Relaxed structures: amorphous SiO2/HfO2 with an oxide layer of 75% Zr and 25% Ba

Each slab has the added oxide between SiO2 below and HfO2 above. Learned potentials melted, quenched and relaxed it. DFT then relaxed only its middle, for up to 12 steps.

A slab (Ba2Hf24O110Si24Zr6), relaxed in r2SCAN:
166
Lattice="10.5 0 0 0 10.5 0 0 0 29" pbc="T T F"
O 10.41 6.859 5.143
O 7.79 6.24 5.153
O 4.939 6.402 5.205
O 6.233 4.165 5.378
O 9.533 4.225 5.483
O 2.525 7.428 5.528
O 0.733 9.463 5.514
O 2.498 0.951 5.693
Si 6.339 5.727 5.708
Si 9.263 5.832 5.736
O 10.414 1.648 5.8
O 7.831 2.153 5.775
O 5.089 1.95 5.937
Si 0.988 7.881 5.863
Si 1.001 0.464 6.141
Si 6.422 2.822 6.246
Si 9.294 2.764 6.209
Si 3.802 6.824 6.32
Si 3.625 1.691 6.605
O 2.949 3.075 7.091
O 6.349 5.993 7.315
O 4.55 7.909 7.285
O 3.467 5.588 7.353
O 9.305 6.053 7.36
O 0.857 7.606 7.466
O 0.977 0.293 7.747
O 1.061 4.887 7.703
O 3.947 0.714 7.838
O 9.174 3.035 7.833
O 6.599 3.22 7.833
O 7.126 8.416 7.79
Si 2.572 4.368 7.966
Si 5.906 7.375 8.02
Si 0.24 6.236 8.096
O 9.079 9.995 8.478
O 6.504 0.295 8.583
Si 7.905 3.385 8.81
Si 7.565 9.588 8.809
Si 0.036 10.33 8.969
Si 3.851 0.475 9.441
O 3.014 4.339 9.517
O 5.578 7.201 9.575
O 7.999 4.72 9.722
O 0.145 6.229 9.693
O 0.477 8.943 9.717
O 4.002 9.394 9.781
O 7.682 2.22 9.958
Si 6.511 1.081 10.142
O 0.011 0.88 10.229
O 2.521 0.977 10.23
O 4.936 1.454 10.185
O 7.599 8.966 10.238
Si 4.494 7.997 10.492
O 3.279 6.908 10.598
Si 3.214 5.275 10.86
Si 0.41 5.848 11.246
Si 1.302 0.91 11.284
Si 8.063 5.126 11.328
Si 0.181 8.824 11.281
O 6.827 0.476 11.629
O 1.764 5.081 11.596
O 4.464 4.822 11.733
O 9.666 4.932 11.739
O 7.723 6.645 11.678
O 0.555 7.358 11.903
O 5.213 8.428 11.87
O 1.391 9.802 11.967
Zr 7.327 8.534 12.108
O 9.427 9.293 12.165
O 7.233 4.097 12.255
O 0.997 1.868 12.465
Ba 8.888 1.993 12.63
Zr 5.498 4.505 13.446
Ba 4.838 0.145 13.612
Hf 0.893 8.722 13.894
O 6.813 9.023 14.012
O 3.757 3.812 14.274
O 5.971 6.216 14.257
O 9.925 7.694 14.452
O 6.38 2.92 14.659
O 2.381 7.728 14.656
O 0.493 9.906 15.34
Zr 6.33 7.738 15.473
O 4.465 8.643 15.844
O 4.867 1.21 16.043
Zr 2.927 4.065 16.021
Si 3.263 7.546 15.992
Si 5.804 2.568 16.132
O 4.022 6.083 16.136
O 8.083 6.974 16.145
O 1.318 5.155 16.168
Zr 9.491 8.651 16.162
O 7.965 9.864 16.346
O 4.842 3.698 16.82
O 6.87 2.224 17.346
O 2.427 7.555 17.416
O 2.527 2.234 17.528
O 10.017 7.323 17.722
O 6.15 7.369 17.677
O 9.842 1.889 17.807
O 9.98 9.879 17.934
O 2.736 10.099 17.926
Hf 4.424 0.643 17.976
Hf 8.142 0.586 18.032
O 9.753 4.755 17.955
O 6.561 4.86 18.041
Hf 1.02 5.865 18.044
Zr 8.167 6.079 17.99
O 2.893 4.878 18.124
Hf 4.779 5.803 18.13
O 6.193 10.208 18.134
Hf 1.042 0.807 18.218
O 4.62 2.11 19.298
Hf 2.833 3.301 19.399
Hf 6.451 3.294 19.371
Hf 9.77 3.28 19.389
Hf 2.77 8.552 19.362
Hf 6.237 8.608 19.362
O 4.431 7.321 19.455
O 8.08 7.417 19.476
Hf 9.908 8.509 19.465
O 8.031 2.061 19.599
O 1.137 7.336 19.639
O 1.12 2.094 19.71
O 1.051 4.593 19.786
O 4.673 4.569 19.846
O 4.473 9.834 19.845
O 8.126 9.876 19.775
O 8.124 4.586 19.903
O 1.072 9.911 19.861
O 2.833 3.459 21.507
O 6.331 3.458 21.507
O 9.832 3.458 21.508
O 2.83 8.709 21.508
O 6.332 8.709 21.51
O 9.832 8.709 21.51
O 2.833 0.734 21.703
O 6.335 0.733 21.702
O 9.832 0.733 21.707
O 2.835 5.984 21.7
O 6.332 5.983 21.703
O 9.833 5.982 21.706
Hf 1.084 4.87 21.991
Hf 4.583 4.869 21.992
Hf 8.081 4.87 21.991
Hf 1.083 10.119 21.994
Hf 4.582 10.121 21.992
Hf 8.082 10.119 21.996
Hf 2.834 2.206 23.09
Hf 6.333 2.204 23.09
Hf 9.832 2.205 23.092
Hf 2.834 7.454 23.09
Hf 6.332 7.454 23.092
Hf 9.834 7.454 23.092
O 1.083 1.057 23.517
O 4.584 1.058 23.516
O 8.082 1.057 23.521
O 1.083 3.496 23.461
O 4.582 3.498 23.463
O 8.079 3.497 23.462
O 1.086 6.305 23.516
O 4.583 6.307 23.519
O 8.081 6.308 23.516
O 1.083 8.744 23.465
O 4.579 8.748 23.462
O 8.082 8.747 23.468

A slab (Ba2Hf24O110Si24Zr6), relaxed in r2SCAN:
166
Lattice="10.5 0 0 0 10.5 0 0 0 29" pbc="T T F"
O 7.074 5.351 5.118
O 8.519 3.264 5.189
O 4.987 6.878 5.278
O 9.658 9.838 5.31
O 0.181 1.954 5.458
O 0.359 4.674 5.47
O 2.232 6.563 5.548
O 10.15 7.222 5.481
O 5.812 2.971 5.556
O 3.707 4.437 5.593
O 7.643 7.976 5.559
Si 7.146 3.866 5.787
Si 6.57 6.749 5.769
Si 9.993 3.36 5.881
Si 3.713 6.039 5.941
Si 0.732 6.16 6.05
Si 9.18 8.419 5.986
Si 0.029 0.477 6.109
O 3.584 1.677 6.201
Si 4.358 3.107 6.29
O 1.559 10.446 6.318
Si 2.772 0.63 7.16
O 7.267 3.893 7.411
O 6.54 6.491 7.357
O 9.819 3.483 7.492
O 3.912 6.239 7.545
O 9.779 0.637 7.554
O 9.44 8.628 7.605
O 0.684 6.24 7.68
O 3.672 9.899 7.761
O 4.418 3.445 7.86
O 2.139 1.494 8.388
Si 8.556 4.02 8.366
Si 5.299 6.483 8.369
Si 9.726 9.904 8.63
O 8.817 5.601 8.689
Si 10.342 6.094 9.074
O 5.087 7.951 9.05
Si 4.489 9.469 9.162
Si 4.556 3.843 9.431
O 0.654 9.971 9.39
O 5.814 10.426 9.4
O 5.416 5.294 9.469
O 8.418 9.819 9.525
Si 1.177 1.021 9.617
O 8.189 3.309 9.741
O 2.994 4.058 9.703
O 10.26 1.781 9.826
O 0.551 4.857 9.86
O 10.307 7.285 10.219
Si 7.121 10.281 10.357
O 3.539 9.616 10.482
Si 8.935 2.196 10.63
O 5.188 3.022 10.663
Si 1.934 4.688 10.681
O 2.08 1.226 10.907
O 7.734 1.153 11.016
O 2.46 6.146 11.202
O 6.787 9.232 11.527
Si 2.984 0.112 11.672
O 9.13 5.613 11.787
Si 9.899 7.05 11.824
Ba 6.697 5.381 11.9
O 9.377 2.751 12.04
O 1.592 3.777 11.967
O 4.71 7.131 12.339
O 4.176 0.88 12.424
O 9.042 8.307 12.351
Si 3.451 6.135 12.488
O 4.134 4.665 12.554
Hf 4.74 2.744 12.729
O 1.942 9.982 12.74
Zr 10.454 4.399 12.914
Si 7.63 8.933 12.916
O 0.443 6.599 13.011
O 6.535 2.818 13.4
O 7.788 10.324 13.683
Zr 8.452 1.709 13.782
O 6.838 7.839 13.789
O 10.354 0.953 13.874
O 2.877 6.653 13.94
Si 1.203 0.084 14.103
O 8.95 3.799 14.061
Hf 4.879 7.689 14.326
O 4.222 3.331 14.837
O 0.861 4.137 14.848
O 4.003 9.301 14.834
O 2.259 1.096 14.884
O 0.888 9.191 14.916
Zr 1.147 7.259 15.075
O 5.582 1.196 15.686
O 7.978 2.002 15.733
Zr 2.468 3.178 15.748
Hf 9.333 4.549 15.842
O 9.974 6.408 15.78
O 4.83 6.541 15.848
O 7.376 4.76 15.927
Hf 6.062 3.269 15.99
Zr 3.912 0.199 16.197
O 2.137 7.264 16.874
Hf 7.182 0.623 17.058
O 3.023 1.896 17.19
O 8.419 9.567 17.177
O 2.478 4.596 17.267
O 5.191 4.396 17.486
O 5.454 9.926 17.51
O 2.397 9.999 17.558
O 9.489 3.91 17.659
Hf 4.175 6.225 17.669
O 6.296 2.261 17.905
Ba 8.337 6.435 18.345
O 5.889 7.144 18.342
O 8.732 1.283 18.528
Hf 1.757 8.407 18.519
O 10.282 8.065 18.621
Hf 9.228 9.797 18.938
O 3.56 7.704 19.029
Hf 2.398 0.987 19.074
O 0.893 2.395 19.085
Zr 2.111 4.067 19.185
Hf 5.39 8.852 19.21
Hf 5.473 3.467 19.263
Hf 9.361 3.029 19.363
O 3.646 2.558 19.557
O 3.966 5.028 19.612
O 0.711 10.224 19.598
O 7.47 4.136 19.682
O 0.318 4.787 19.733
O 7.327 9.585 19.674
O 3.88 10.21 19.743
O 2.156 1.163 21.314
O 5.661 1.159 21.314
O 9.158 1.162 21.317
O 2.155 6.413 21.316
O 5.66 6.41 21.311
O 9.161 6.411 21.311
O 2.159 3.884 21.511
O 5.659 3.882 21.504
O 9.16 3.883 21.513
O 2.158 9.135 21.513
O 5.66 9.132 21.507
O 9.158 9.134 21.508
Hf 0.409 4.999 21.799
Hf 3.909 4.998 21.795
Hf 7.41 4.997 21.794
Hf 0.407 10.249 21.8
Hf 3.91 10.247 21.796
Hf 7.409 10.249 21.798
Hf 2.159 2.411 22.9
Hf 5.659 2.412 22.897
Hf 9.158 2.411 22.904
Hf 2.158 7.662 22.901
Hf 5.659 7.66 22.897
Hf 9.158 7.66 22.897
O 0.408 1.117 23.275
O 3.908 1.115 23.269
O 7.409 1.117 23.273
O 0.409 3.559 23.327
O 3.91 3.557 23.322
O 7.405 3.559 23.324
O 0.407 6.366 23.274
O 3.911 6.364 23.27
O 7.41 6.366 23.267
O 0.406 8.809 23.325
O 3.91 8.806 23.324
O 7.408 8.808 23.324

A slab (Ba2Hf24O110Si24Zr6), relaxed in r2SCAN:
166
Lattice="10.5 0 0 0 10.5 0 0 0 29" pbc="T T F"
O 1.726 0.815 5.162
O 8.563 4.352 5.216
O 8.873 7.211 5.296
O 9.904 9.843 5.284
O 4.494 1.259 5.361
O 7.326 1.817 5.486
O 9.898 2.016 5.521
O 2.766 3.223 5.544
Si 0.227 0.651 5.825
O 5.592 3.574 5.768
O 6.58 5.995 5.825
Si 2.967 1.622 5.855
Si 8.563 2.838 5.902
Si 8.208 5.837 5.872
Si 5.797 2.002 6.029
O 1.761 5.754 6.048
Si 9.53 8.482 6.111
Si 2.728 4.519 6.497
Si 5.654 4.928 6.633
O 0.451 7.987 6.665
O 4.114 5.325 6.759
Si 1.43 6.865 7.199
O 8.553 8.902 7.324
O 0.432 0.506 7.44
O 2.876 1.287 7.449
O 8.64 5.703 7.443
O 8.455 3.114 7.516
O 5.712 1.647 7.6
O 2.737 7.598 7.83
O 2.188 3.916 7.912
O 6.353 4.644 8.079
Si 7.969 4.474 8.29
Si 1.719 0.686 8.424
O 0.811 6.047 8.451
O 6.681 10.021 8.742
Si 8.082 9.222 8.822
Si 6.021 0.978 9.045
Si 1.246 4.578 9.057
O 2.134 9.782 9.073
Si 2.689 8.297 9.291
O 10.317 3.919 9.469
O 1.485 1.69 9.667
O 9.178 10.148 9.664
O 4.579 0.72 9.758
O 8.063 4.728 9.876
O 8.095 8.073 10.005
O 4.15 8.211 9.998
O 6.888 1.875 10.086
O 1.775 7.503 10.336
O 2.062 4.183 10.444
Si 9.499 4.677 10.698
O 10.065 6.178 10.799
Si 1.858 2.608 10.953
Si 9.006 9.165 10.961
Ba 6.072 5.875 11.212
Si 4.242 0.868 11.334
Si 0.627 7.212 11.435
O 3.294 2.148 11.579
Si 4.273 8.563 11.604
O 10.352 8.629 11.593
Si 6.679 2.229 11.736
O 5.884 8.616 11.732
O 6.031 3.658 11.932
O 3.547 9.995 11.87
O 9.338 4.044 12.107
O 8.115 9.771 12.145
O 5.56 1.096 12.2
O 0.914 2.38 12.218
O 7.958 1.88 12.63
O 3.775 7.416 12.572
O 1.201 6.735 12.812
Si 6.959 8.946 12.903
O 7.639 7.508 13.309
Zr 9.724 2.38 13.352
O 6.205 9.637 14.103
Hf 2.529 7.229 14.224
O 10.225 0.642 14.349
Ba 2.963 2.678 14.569
Si 7.992 6.828 14.775
O 10.269 3.538 14.893
O 6.941 5.595 14.909
O 9.518 6.387 14.963
O 1.968 5.509 15.094
O 1.602 8.734 15.064
O 4.3 7.273 15.284
Hf 0.502 10.185 15.819
Zr 0.258 5.093 15.935
O 7.611 7.943 15.943
O 4.467 0.874 16.044
Zr 6.001 10.095 15.994
O 7.439 0.872 16.148
Hf 5.364 5.891 16.1
O 4.205 4.345 16.197
O 1.73 1.134 16.326
O 9.649 9.752 17.4
O 1.197 3.763 17.463
Hf 3.221 0.67 17.636
O 4.435 9.343 17.617
O 9.471 5.989 17.674
O 6.822 6.054 17.746
O 9.32 2.785 17.77
O 1.703 6.354 17.8
O 1.802 9.532 17.826
O 4.255 6.327 17.861
Zr 8.276 7.929 17.942
O 7.005 9.618 17.907
Zr 8.109 1.107 18.018
O 6.747 2.815 18.03
Hf 3.052 4.52 17.98
O 3.639 2.597 18.136
Zr 8.18 4.394 18.319
Hf 3.017 7.92 18.289
Hf 0.423 2.769 19.196
Hf 0.378 6.164 19.35
O 9.785 7.978 19.326
Hf 0.386 9.816 19.302
O 4.444 0.702 19.421
O 9.706 0.944 19.415
Hf 5.331 2.569 19.416
Hf 5.64 9.598 19.418
O 4.502 4.464 19.526
Hf 5.613 6.188 19.451
O 1.701 1.034 19.602
O 9.72 4.432 19.684
O 7.064 7.848 19.729
O 6.939 0.918 19.798
O 1.787 4.483 19.807
O 4.448 7.936 19.774
O 7.025 4.609 19.914
O 1.753 7.929 19.865
O 0.608 2.705 21.471
O 5.858 2.705 21.477
O 0.606 6.206 21.473
O 5.855 6.207 21.478
O 0.605 9.704 21.473
O 5.854 9.706 21.478
O 3.137 2.706 21.671
O 8.385 2.706 21.675
O 3.134 6.205 21.672
O 8.383 6.208 21.676
O 3.133 9.706 21.672
O 8.383 9.707 21.675
Hf 2.022 0.956 21.956
Hf 7.272 0.957 21.963
Hf 2.024 4.454 21.956
Hf 7.273 4.456 21.962
Hf 2.021 7.955 21.956
Hf 7.27 7.957 21.965
Hf 4.608 2.704 23.062
Hf 9.86 2.705 23.059
Hf 4.606 6.204 23.062
Hf 9.859 6.206 23.059
Hf 4.605 9.705 23.062
Hf 9.859 9.705 23.059
O 0.654 0.956 23.427
O 5.903 0.955 23.435
O 0.654 4.453 23.427
O 5.903 4.455 23.432
O 0.654 7.956 23.43
O 5.902 7.955 23.437
O 3.461 0.956 23.485
O 8.713 0.957 23.488
O 3.462 4.455 23.486
O 8.715 4.458 23.487
O 3.461 7.955 23.484
O 8.714 7.958 23.488

A slab (Ba2Hf24O110Si24Zr6), relaxed in r2SCAN:
166
Lattice="10.5 0 0 0 10.5 0 0 0 29" pbc="T T F"
O 9.453 1.031 5.134
O 2.692 1.472 5.146
O 0.976 9.902 5.126
O 9.105 8.671 5.333
O 3.424 9.337 5.319
O 3.265 4.152 5.369
O 4.354 6.725 5.392
O 8.498 3.562 5.515
Si 9.963 10.041 5.645
Si 2.359 10.477 5.741
O 0.69 3.065 5.764
O 5.934 4.643 5.804
Si 9.647 2.476 5.929
Si 2.338 2.895 5.896
O 8.193 6.123 5.859
Si 4.397 5.188 6.007
Si 4.208 8.184 6.139
Si 7.524 4.675 6.244
O 5.645 8.907 6.418
Si 8.807 7.499 6.466
O 10.143 7.243 7.329
O 9.979 10.101 7.268
O 2.252 0.192 7.373
O 9.347 2.107 7.492
O 2.799 2.696 7.453
O 3.351 7.867 7.492
O 7.481 0.161 7.619
O 3.961 5.355 7.575
O 7.769 8.031 7.573
Si 6.704 9.219 7.603
O 7.533 4.379 7.83
Si 9.003 0.622 8.049
Si 2.952 1.328 8.318
Si 3.072 6.487 8.328
O 1.5 6.109 8.461
O 4.458 0.77 8.581
Si 0.074 6.739 8.834
O 5.904 9.068 9.047
O 9.551 5.566 9.235
Si 8.027 4.982 9.267
O 7.081 6.25 9.605
O 8.957 0.524 9.654
Si 5.141 10.365 9.701
O 2.257 1.296 9.777
O 3.68 6.625 9.786
O 0.275 7.771 10.14
O 8.022 3.758 10.318
O 6.273 0.733 10.437
O 3.93 9.847 10.633
Si 7.835 0.369 10.851
Si 2.686 0.36 11.054
Zr 6.846 7.501 11.098
O 7.785 9.327 11.324
Si 3.462 6.485 11.371
Si 0.977 8.314 11.547
O 1.395 9.921 11.462
Si 7.869 3.21 11.841
O 2.406 7.623 11.82
O 8.12 1.587 11.872
O 2.928 5.09 11.92
O 5.006 6.818 11.862
O 3.276 1.255 12.243
O 7.517 6.23 12.289
O 6.387 3.658 12.358
O 8.992 3.794 12.825
O 0.135 8.118 12.926
Hf 5.947 5.498 13.324
Zr 4.825 2.129 13.485
O 0.895 2.946 13.765
Zr 2.185 4.52 13.783
O 4.393 4.033 13.941
O 0.361 5.345 13.92
Si 10.07 3.914 14.018
O 4.046 6.375 14.314
O 6.27 7.57 14.261
Ba 1.906 0.048 14.366
O 6.532 1.918 14.467
Si 10.053 7.982 14.479
O 8.796 7.033 14.716
O 9.48 9.524 14.714
O 3.846 1.489 14.93
Si 4.784 7.74 14.897
O 4.058 9.119 14.957
O 6.709 5.06 15.162
O 9.312 3.611 15.433
O 0.597 7.762 15.716
O 2.492 4.528 15.76
Zr 7.472 2.834 15.902
Hf 4.347 5.002 15.992
Zr 7.488 6.753 16.138
Si 9.381 10.368 16.099
O 8.126 0.841 16.151
O 0.326 0.594 16.283
O 5.149 7.054 16.395
O 5.398 3.424 16.575
Ba 5.385 0.305 16.703
O 9.095 6.216 17.36
O 9.434 9.427 17.496
O 7.086 8.378 17.632
Hf 0.253 7.434 17.731
O 7.221 2.54 17.941
O 1.783 2.208 18.044
O 4.158 5.421 18.013
O 1.298 5.697 18.047
O 6.735 5.587 18.09
O 1.487 9.088 18.108
O 9.789 2.136 18.191
Hf 0.455 3.798 18.213
Hf 0.533 0.465 18.326
O 4.383 9.119 18.381
Zr 5.423 7.357 18.49
Hf 5.573 3.71 18.616
O 4.657 1.849 18.718
O 9.454 4.226 19.444
Hf 8.27 5.823 19.431
O 9.45 7.539 19.448
Hf 8.191 9.18 19.379
Hf 8.29 2.045 19.568
Hf 3.023 2.24 19.64
Hf 2.817 5.618 19.589
Hf 2.847 8.914 19.608
O 9.586 0.211 19.736
O 7.057 0.371 19.909
O 1.997 0.372 19.961
O 1.554 3.872 19.966
O 4.077 3.97 20.007
O 4.072 7.194 19.963
O 1.603 7.327 20.035
O 6.888 7.455 20.035
O 6.976 3.816 20.097
O 2.834 2.126 21.696
O 8.085 2.125 21.697
O 2.834 5.619 21.694
O 8.083 5.622 21.699
O 2.832 9.124 21.691
O 8.082 9.123 21.696
O 0.306 2.128 21.892
O 5.556 2.12 21.885
O 0.304 5.623 21.89
O 5.555 5.617 21.89
O 0.304 9.124 21.892
O 5.554 9.119 21.888
Hf 1.42 0.375 22.178
Hf 6.671 0.371 22.178
Hf 1.423 3.876 22.18
Hf 6.674 3.87 22.178
Hf 1.419 7.373 22.175
Hf 6.67 7.369 22.179
Hf 4.088 2.119 23.279
Hf 9.337 2.125 23.283
Hf 4.085 5.617 23.279
Hf 9.336 5.622 23.283
Hf 4.083 9.118 23.277
Hf 9.333 9.122 23.282
O 2.789 7.374 23.647
O 2.79 0.37 23.651
O 5.232 0.369 23.701
O 8.039 0.373 23.654
O 10.481 0.375 23.703
O 2.793 3.874 23.655
O 5.235 3.866 23.704
O 8.042 3.873 23.655
O 10.485 3.876 23.708
O 5.23 7.367 23.703
O 8.038 7.376 23.654
O 10.481 7.372 23.704

A slab (Ba2Hf24O110Si24Zr6), relaxed in r2SCAN:
166
Lattice="10.5 0 0 0 10.5 0 0 0 29" pbc="T T F"
O 9.097 1.572 5.129
O 8.231 4.339 5.217
O 7.171 6.848 5.219
O 8.261 9.441 5.274
O 0.413 10.182 5.518
Si 9.341 0.075 5.78
Si 8.939 3.014 5.921
O 5.529 4.785 5.889
Si 7.1 5.345 5.899
Si 7.196 8.347 5.907
O 5.653 8.899 5.924
O 3.192 10.084 5.87
O 5.599 0.946 6.103
O 2.897 3.779 6.342
O 10.487 3.394 6.431
Si 4.717 10.113 6.49
Si 1.708 10.411 6.502
O 1.726 1.472 6.94
O 7.702 2.66 6.944
Si 4.393 4.19 6.948
Si 1.526 3.075 7.006
Si 6.295 1.896 7.241
O 9.164 0.213 7.397
O 7.702 8.119 7.436
O 7.541 5.536 7.459
O 5.116 2.912 7.643
O 1.435 9.415 7.758
O 4.487 10.1 8.099
O 4.138 5.215 8.18
O 6.744 0.899 8.433
Si 7.386 6.855 8.403
O 1.603 3.578 8.539
Si 8.28 0.438 8.718
O 5.848 6.997 8.901
O 8.956 1.792 9.319
Si 1.491 9.208 9.337
Si 4.88 5.85 9.472
O 1.252 7.642 9.604
O 8.185 6.315 9.732
Si 4.334 10.172 9.696
O 8.054 9.866 9.935
O 2.953 9.392 10.006
O 0.405 10.19 10.015
Si 1.552 3.855 10.124
O 4.085 1.188 10.157
O 5.928 4.938 10.363
O 3.745 6.532 10.409
O 1.415 5.381 10.538
O 5.522 9.454 10.522
Si 9.293 2.513 10.706
O 0.19 3.251 10.658
Si 2.126 6.784 10.664
Si 7.528 5.235 10.807
O 2.891 3.325 10.859
O 8.167 3.701 10.96
Si 6.968 9.867 11.194
Si 3.234 1.821 11.396
Si 0.419 0.315 11.537
O 1.789 1.136 11.632
O 9.613 1.273 11.748
O 6.814 0.646 12.149
O 2.077 7.436 12.126
O 7.518 5.894 12.254
O 7.348 8.72 12.299
O 0.45 9.525 12.519
O 4.091 1.755 12.728
Ba 4.827 7.382 13.111
Si 1.733 8.719 13.139
O 3.114 9.525 13.132
Ba 6.257 3.243 13.187
Zr 8.499 7.375 13.476
O 10.204 6.38 13.636
Zr 7.136 10.341 14.196
O 8.105 1.615 14.365
Zr 3.593 0.583 14.458
O 5.083 5.17 14.62
O 1.419 8.039 14.555
O 8.841 9.195 14.551
O 7.075 7.123 14.723
O 5.336 9.454 14.655
O 1.648 0.645 14.777
O 2.181 5.58 14.76
Si 0.852 6.496 14.803
O 3.175 2.653 15.131
O 5.539 1.455 15.248
O 0.015 3.356 15.255
O 7.593 4.315 15.291
Hf 8.736 2.772 15.773
Hf 3.519 4.513 15.802
Zr 1.352 2.157 16.031
Zr 6.467 5.78 16.089
O 0.063 6.383 16.199
O 3.481 9.978 16.306
O 7.183 10.094 16.311
Hf 9.174 9.757 16.596
O 9.899 1.255 16.773
Si 5.767 1.93 16.786
Hf 5.351 9.412 16.894
O 0.447 9.043 17.048
O 4.928 3.252 17.144
O 4.674 5.644 17.111
O 7.325 2.166 17.226
O 2.16 3.886 17.242
O 6.189 7.681 17.374
O 8.707 8.04 17.626
O 1.682 1.081 17.809
Hf 2.198 9.615 17.827
O 5.434 0.752 17.883
O 2.06 7.477 17.94
O 7.207 4.905 17.988
Zr 10.45 7.02 18.052
O 10.237 4.732 18.323
O 8.81 10.44 18.627
O 3.955 8.896 18.699
Hf 5.306 4.534 18.797
Hf -0.001 1.038 19.004
Hf 1.622 4.377 19.071
Hf 7.309 7.778 19.139
Hf 7.215 1.064 19.169
O 3.501 5.27 19.318
O 8.861 2.422 19.423
Hf 8.572 4.459 19.399
Hf 3.174 7.251 19.541
O 8.864 6.481 19.575
O 0.934 9.821 19.638
O 6.129 2.854 19.706
O 5.925 6.328 19.747
O 6.529 9.618 19.66
O 0.955 2.688 19.775
O 1.155 6.284 19.781
O 2.241 0.948 21.349
O 7.493 0.956 21.356
O 7.494 4.446 21.356
O 2.244 4.452 21.35
O 2.243 7.95 21.354
O 7.492 7.95 21.355
O 10.214 0.95 21.545
O 4.965 0.951 21.545
O 4.966 4.449 21.549
O 10.216 4.451 21.547
O 4.966 7.949 21.549
O 10.214 7.951 21.548
Hf 0.83 2.701 21.831
Hf 6.083 2.7 21.841
Hf 0.831 6.201 21.837
Hf 6.08 6.199 21.838
Hf 0.831 9.7 21.835
Hf 6.08 9.702 21.836
Hf 3.494 0.949 22.934
Hf 8.746 0.95 22.939
Hf 3.493 4.448 22.937
Hf 8.746 4.449 22.94
Hf 3.495 7.949 22.938
Hf 8.745 7.95 22.939
O 2.2 2.701 23.304
O 7.451 2.703 23.319
O 2.2 6.2 23.312
O 7.451 6.201 23.311
O 2.2 9.704 23.309
O 7.45 9.704 23.309
O 4.641 2.698 23.363
O 9.894 2.699 23.36
O 4.641 6.198 23.363
O 9.892 6.2 23.363
O 4.641 9.7 23.36
O 9.892 9.7 23.363
